Relaxed point defects in K2Zn3H8 (P21/c)

Each is one defect in a periodic cell, named by the atoms that it adds and removes. Nearby atoms may have rearranged, and its site needn't be the most stable one. Unless it was free, the lattice is the bulk crystal's, which may come from another functional.

One Zn vacancy (H64K16Zn23), relaxed in r2SCAN:
103
Lattice="0 -9.2813 0 -12.9251 0 0.3369 -11.2008 0 -12.8808" pbc="T T T"
K -13.1 -8.131 -12.275
K -13.158 -3.316 -12.257
H -11.068 -1.067 -12.098
H -14.547 -5.744 -12.039
H -14.601 -1.089 -11.982
H -17.326 -1.175 -11.699
H -17.247 -5.887 -11.614
K -18.711 -8.085 -11.336
K -18.679 -3.474 -11.318
H -20.285 -1.227 -11.102
H -20.089 -5.832 -11.033
Zn -15.782 -5.596 -11.027
Zn -15.883 -0.916 -11.043
H -16.022 -8.547 -10.597
H -12.544 -5.71 -10.563
H -15.96 -3.935 -10.625
H -11.794 -5.695 -10.546
Zn -10.893 -1.099 -10.532
H -9.657 -5.714 -10.181
H -11.48 -8.918 -9.977
H -11.59 -2.534 -10.043
Zn -21.009 -5.538 -9.747
Zn -20.866 -0.896 -9.661
H -13.672 -8.034 -9.574
H -9.521 -1.234 -9.642
H -20.686 -8.514 -9.46
H -15.512 -6.224 -9.495
H -13.731 -3.436 -9.496
H -15.777 -1.599 -9.523
H -20.608 -3.888 -9.446
Zn -15.288 -7.881 -9.259
Zn -15.351 -3.202 -9.261
Zn -12.546 -8.89 -8.703
Zn -12.567 -2.551 -8.702
Zn -7.464 -7.849 -8.283
H -20.357 -6.19 -8.32
Zn -7.409 -3.249 -8.28
H -20.127 -1.57 -8.336
H -13.224 -1.075 -8.224
H -15.856 -8.206 -7.819
H -15.911 -3.564 -7.824
K -17.498 -5.775 -7.6
H -11.908 -3.276 -7.455
K -17.497 -1.121 -7.521
H -11.931 -8.172 -7.43
H -18.875 -8.12 -7.435
H -18.849 -3.527 -7.363
K -10.188 -5.716 -7.335
H -8.618 -8.092 -7.199
H -8.6 -3.382 -7.216
K -10.057 -1.082 -6.809
K -14.042 -8.249 -5.64
K -14.031 -3.57 -5.64
H -15.599 -5.885 -5.493
H -15.619 -1.232 -5.487
H -12.159 -5.773 -5.31
H -12.44 -1.224 -5.113
K -6.717 -8.1 -5.02
K -6.74 -3.528 -5.009
H -8.456 -5.754 -4.948
H -5.285 -5.727 -4.934
H -5.299 -1.091 -4.928
H -8.207 -1.106 -4.821
Zn -16.655 -6.03 -4.302
H -3.831 -3.073 -4.261
Zn -16.672 -1.396 -4.297
H -3.853 -7.703 -4.234
Zn -11.895 -6.076 -3.778
Zn -11.989 -1.443 -3.619
H -12.006 -7.748 -3.517
Zn -8.961 -6.05 -3.475
Zn -8.858 -1.401 -3.406
H -8.772 -7.717 -3.218
H -3.185 -5.385 -3.184
H -11.909 -3.077 -3.212
H -8.782 -3.066 -3.175
H -10.437 -0.946 -3.25
H -3.213 -0.768 -3.173
H -10.493 -5.654 -2.992
Zn -3.072 -8.385 -2.933
H -14.428 -8.003 -2.911
Zn -3.073 -3.719 -2.927
H -14.425 -3.252 -2.822
H -13.021 -5.446 -2.714
H -12.794 -0.727 -2.338
Zn -12.93 -8.318 -2.249
H -8.069 -5.385 -2.225
Zn -12.991 -3.852 -2.21
H -8.175 -0.743 -2.044
Zn -8.246 -8.318 -1.747
Zn -8.22 -3.747 -1.746
H -3.653 -8.087 -1.486
H -6.692 -8.039 -1.453
H -3.697 -3.424 -1.497
K -5.346 -1.168 -1.466
K -5.287 -5.822 -1.427
H -6.681 -3.424 -1.42
H -12.655 -7.869 -0.754
H -9.309 -8.149 -0.564
H -12.702 -3.75 -0.65
H -9.283 -3.629 -0.556
K -10.721 -1.311 -0.437
K -10.786 -5.891 -0.203
